Relaxed crystal structures

Ga2MoO5 (C2/m), relaxed in r2SCAN:
{"group": "C2/m", "cell": {"a": 5.197, "b": 2.988, "c": 12.012, "beta": 97.56}, "sites": [["Ga", "4i", 0.1988, 0, 0.6172], ["Mo", "2a", 0, 0, 0], ["O", "2d", 0, 0.5, 0.5], ["O", "4i", 0.1155, 0, 0.3226], ["O", "4i", 0.3709, 0, 0.0912]]}

Ga2MoO5 (Pnnm), relaxed in r2SCAN:
{"group": "Pnnm", "cell": {"a": 8.129, "b": 8.824, "c": 5.656}, "sites": [["Mo", "4e", 0, 0, 0.2118], ["Ga", "4g", 0.3633, 0.1137, 0.5], ["Ga", "4g", 0.2457, 0.2505, 0], ["O", "4g", 0.4008, 0.342, 0.5], ["O", "4g", 0.4284, 0.3687, 0], ["O", "4g", 0.0923, 0.3973, 0], ["O", "8h", 0.2165, 0.1127, 0.2422]]}

Ga2MoO5 (C2/m), relaxed in r2SCAN:
{"group": "C2/m", "cell": {"a": 12.344, "b": 8.978, "c": 10.278, "beta": 91.7}, "sites": [["Ga", "4i", 0.0556, 0, 0.153], ["Ga", "8j", 0.0648, 0.3334, 0.1692], ["Ga", "4i", 0.3296, 0, 0.095], ["Ga", "8j", 0.3217, 0.3342, 0.1051], ["Mo", "8j", 0.2357, 0.1405, 0.3836], ["Mo", "4i", 0.2347, 0.5, 0.3995], ["O", "4i", 0.1628, 0, 0.0297], ["O", "8j", 0.1649, 0.3329, 0.0335], ["O", "4i", 0.9826, 0.5, 0.1432], ["O", "8j", 0.9779, 0.1707, 0.1427], ["O", "4i", 0.2972, 0.5, 0.2159], ["O", "8j", 0.2958, 0.1609, 0.2111], ["O", "4i", 0.1222, 0, 0.3179], ["O", "8j", 0.1376, 0.3321, 0.3263], ["O", "4i", 0.3554, 0, 0.4352], ["O", "8j", 0.3289, 0.3262, 0.4421]]}

Ga2MoO5 (P-1), relaxed in r2SCAN:
{"group": "P-1", "cell": {"a": 7.51, "b": 8.531, "c": 5.961, "alpha": 92.08, "beta": 101.18, "gamma": 104.64}, "sites": [["Ga", "2i", 0.3341, 0.6658, 0.4658], ["Mo", "2i", 0.2843, 0.7104, 0.9573], ["Ga", "2i", 0.1045, 0.3869, 0.6308], ["Mo", "2i", 0.1263, 0.8986, 0.1388], ["Ga", "2i", 0.2935, 0.0848, 0.6809], ["Ga", "2i", 0.2965, 0.3347, 0.1677], ["O", "2i", 0.1018, 0.1408, 0.1081], ["O", "2i", 0.1173, 0.6668, 0.1952], ["O", "2i", 0.2708, 0.4654, 0.934], ["O", "2i", 0.2908, 0.9478, 0.9157], ["O", "2i", 0.0876, 0.164, 0.6633], ["O", "2i", 0.1197, 0.6311, 0.629], ["O", "2i", 0.2867, 0.4375, 0.4388], ["O", "2i", 0.2901, 0.9641, 0.4172], ["O", "2i", 0.513, 0.2653, 0.2402], ["O", "2i", 0.5153, 0.2495, 0.7455]]}

Ga2MoO5 (P-1), relaxed in r2SCAN:
{"group": "P-1", "cell": {"a": 7.439, "b": 8.273, "c": 6.062, "alpha": 89.02, "beta": 101.34, "gamma": 106.69}, "sites": [["Mo", "2i", 0.2888, 0.6951, 0.4644], ["Ga", "2i", 0.3245, 0.7111, 0.9709], ["Mo", "2i", 0.0775, 0.4013, 0.63], ["Ga", "2i", 0.1116, 0.9212, 0.1482], ["Ga", "2i", 0.2888, 0.0623, 0.7042], ["Ga", "2i", 0.2911, 0.3347, 0.1786], ["O", "2i", 0.0963, 0.141, 0.1227], ["O", "2i", 0.1158, 0.6682, 0.165], ["O", "2i", 0.2766, 0.4677, 0.9354], ["O", "2i", 0.2935, 0.9341, 0.9563], ["O", "2i", 0.0921, 0.1635, 0.6658], ["O", "2i", 0.1075, 0.6507, 0.6866], ["O", "2i", 0.2872, 0.4549, 0.4369], ["O", "2i", 0.2856, 0.9314, 0.4524], ["O", "2i", 0.5155, 0.2686, 0.2518], ["O", "2i", 0.5118, 0.2438, 0.7377]]}

Ga2MoO5 (P21/c), relaxed in r2SCAN:
{"group": "P2_1/c", "cell": {"a": 24.327, "b": 4.986, "c": 5.425, "beta": 100.55}, "sites": [["Ga", "4e", 0.0439, -0.0001, 0.8425], ["Ga", "4e", 0.1065, -0.0006, 0.3417], ["Ga", "4e", 0.1945, 0.0023, 0.0274], ["Ga", "4e", 0.2561, -0.0021, 0.5273], ["Mo", "4e", 0.355, 0.0099, 0.2507], ["Mo", "4e", 0.4461, -0.0091, 0.1149], ["O", "4e", 0.0295, 0.152, 0.1889], ["O", "4e", 0.0753, 0.6962, 0.0924], ["O", "4e", 0.1206, 0.1521, 0.9958], ["O", "4e", 0.1803, 0.8455, 0.3725], ["O", "4e", 0.2242, 0.3034, 0.2729], ["O", "4e", 0.2733, 0.8454, 0.184], ["O", "4e", 0.3268, 0.1758, 0.5479], ["O", "4e", 0.3752, 0.8019, 0.9674], ["O", "4e", 0.4246, 0.1984, 0.3946], ["O", "4e", 0.4765, 0.8205, 0.8219]]}

Ga2MoO5 (P2/c), relaxed in r2SCAN:
{"group": "P2/c", "cell": {"a": 10.009, "b": 5.131, "c": 6.955, "beta": 108.98}, "sites": [["Ga", "2a", 0, 0, 0], ["Ga", "2b", 0.5, 0.5, 0], ["Mo", "4g", 0.1388, 0.5004, 0.9077], ["Ga", "4g", 0.6259, 0.007, 0.4045], ["O", "2e", 0, 0.1777, 0.25], ["O", "2f", 0.5, 0.3048, 0.25], ["O", "4g", 0.079, 0.3396, 0.6319], ["O", "4g", 0.5832, 0.8377, 0.1347], ["O", "4g", 0.1895, 0.8494, 0.5369], ["O", "4g", 0.6852, 0.3415, 0.0276]]}

MgGa2GeMo2O10 (P2/c), relaxed in r2SCAN:
{"group": "P2/c", "cell": {"a": 9.924, "b": 5.049, "c": 7.292, "beta": 112.75}, "sites": [["Mg", "2a", 0, 0, 0], ["Ge", "2b", 0.5, 0.5, 0], ["Mo", "4g", 0.1198, 0.4821, 0.8958], ["Ga", "4g", 0.6262, -0.0076, 0.417], ["O", "2e", 0, 0.1933, 0.25], ["O", "2f", 0.5, 0.3056, 0.25], ["O", "4g", 0.0929, 0.3452, 0.6271], ["O", "4g", 0.5781, 0.8264, 0.1324], ["O", "4g", 0.1952, 0.8425, 0.5286], ["O", "4g", 0.6817, 0.3495, 0.0435]]}

Ga2MoO5 (P21/c), relaxed in r2SCAN:
{"group": "P2_1/c", "cell": {"a": 12.142, "b": 4.992, "c": 5.422, "beta": 100.77}, "sites": [["Ga", "4e", 0.0884, 0.0023, 0.8441], ["Ga", "4e", 0.2119, 0.9973, 0.3453], ["Mo", "4e", 0.4097, 0.0109, 0.0692], ["O", "4e", 0.0601, 0.8457, 0.1886], ["O", "4e", 0.148, 0.3036, 0.0902], ["O", "4e", 0.246, 0.8465, 0.0012], ["O", "4e", 0.354, 0.1732, 0.3685], ["O", "4e", 0.4484, 0.8076, 0.7811]]}

Ga2MoO5 (Pnnm), relaxed in r2SCAN:
{"group": "Pnnm", "cell": {"a": 8.374, "b": 8.514, "c": 5.673}, "sites": [["Mo", "4e", 0, 0, 0.2872], ["Ga", "4g", 0.3726, 0.1277, 0.5], ["Ga", "4g", 0.2224, 0.2337, 0], ["O", "4g", 0.4314, 0.3579, 0.5], ["O", "4g", 0.4219, 0.3283, 0], ["O", "4g", 0.0934, 0.3997, 0], ["O", "8h", 0.2132, 0.109, 0.2626]]}

Ga2MoO5 (C2/c), relaxed in r2SCAN:
{"group": "C2/c", "cell": {"a": 60.598, "b": 4.974, "c": 5.419, "beta": 95.96}, "sites": [["Ga", "8f", 0.0125, 0.2505, 0.4881], ["Ga", "8f", 0.0473, 0.2497, 0.1423], ["Ga", "8f", 0.0723, 0.2494, 0.6183], ["Ga", "8f", 0.1072, 0.2526, 0.273], ["Ga", "8f", 0.1317, 0.2475, 0.75], ["Mo", "8f", 0.171, 0.2605, 0.4391], ["Mo", "8f", 0.2074, 0.2423, 0.2705], ["Mo", "4c", 0.25, 0.25, 0], ["O", "4e", 0, 0.5538, 0.25], ["O", "8f", 0.0181, 0.0977, 0.1373], ["O", "8f", 0.0416, 0.4021, 0.4932], ["O", "8f", 0.0598, 0.9462, 0.3805], ["O", "8f", 0.0779, 0.4022, 0.268], ["O", "8f", 0.1016, 0.0953, 0.6228], ["O", "8f", 0.1191, 0.5535, 0.5077], ["O", "8f", 0.1386, 0.0954, 0.4018], ["O", "8f", 0.1598, 0.4251, 0.7466], ["O", "8f", 0.1793, 0.0525, 0.1493], ["O", "8f", 0.1987, 0.4496, 0.5577], ["O", "8f", 0.2196, 0.0639, 0.9722], ["O", "8f", 0.238, 0.43, 0.299]]}

MoO2 (Pnma), no spin, relaxed in r2SCAN:
{"group": "Pnma", "cell": {"a": 9.457, "b": 8.825, "c": 4.865}, "sites": [["Mo", "8d", 0.1338, 0.892, 0.0405], ["Mo", "4c", 0.1012, 0.25, 0.0147], ["O", "4c", 0.0383, 0.75, 0.3046], ["O", "8d", 0.0296, 0.0768, 0.2209], ["O", "4c", 0.237, 0.75, 0.8072], ["O", "8d", 0.216, 0.0848, 0.8154]]}

Ga2MoO5 (P-1), relaxed in r2SCAN:
{"group": "P-1", "cell": {"a": 10.616, "b": 5.873, "c": 11.84, "alpha": 89.97, "beta": 100.4, "gamma": 89.68}, "sites": [["Mo", "2i", -0.0007, 0.2138, 0], ["Mo", "2i", 0.0026, 0.2746, 0.501], ["Mo", "2i", 0.6852, 0.0232, 0.4124], ["Mo", "2i", 0.679, 0.4623, 0.4117], ["Ga", "2i", 0.3083, 0.0023, 0.0831], ["Ga", "2i", 0.2996, 0.4972, 0.0831], ["Ga", "2i", 0.3738, 0.2502, 0.3337], ["Ga", "2i", 0.3875, 0.7526, 0.3161], ["Ga", "2i", 0.0938, -0.0012, 0.2743], ["Ga", "2i", 0.0857, 0.4999, 0.2534], ["Ga", "2i", 0.5941, 0.251, 0.1366], ["Ga", "2i", 0.6062, 0.7488, 0.1503], ["O", "2i", 0.2644, 0.0032, 0.2572], ["O", "2i", 0.2629, 0.4993, 0.2519], ["O", "2i", 0.422, 0.252, 0.1467], ["O", "2i", 0.4266, 0.7497, 0.1526], ["O", "2i", 0.1854, 0.2421, 0.0435], ["O", "2i", 0.189, 0.7582, 0.0453], ["O", "2i", 0.4993, 0.0091, 0.3607], ["O", "2i", 0.4969, 0.4925, 0.3608], ["O", "2i", 0.9914, 0, 0.1314], ["O", "2i", 0.9957, 0.5002, 0.1084], ["O", "2i", 0.6923, 0.2454, 0.2824], ["O", "2i", 0.6863, 0.7464, 0.3008], ["O", "2i", 0.051, 0.2588, 0.3396], ["O", "2i", 0.0492, 0.7407, 0.3391], ["O", "2i", 0.6351, 0.9956, 0.0653], ["O", "2i", 0.639, 0.5033, 0.0648], ["O", "2i", 0.3278, 0.2537, 0.4821], ["O", "2i", 0.3297, 0.7542, 0.4622], ["O", "2i", 0.8734, 0.0062, 0.4564], ["O", "2i", 0.857, 0.5014, 0.4477]]}
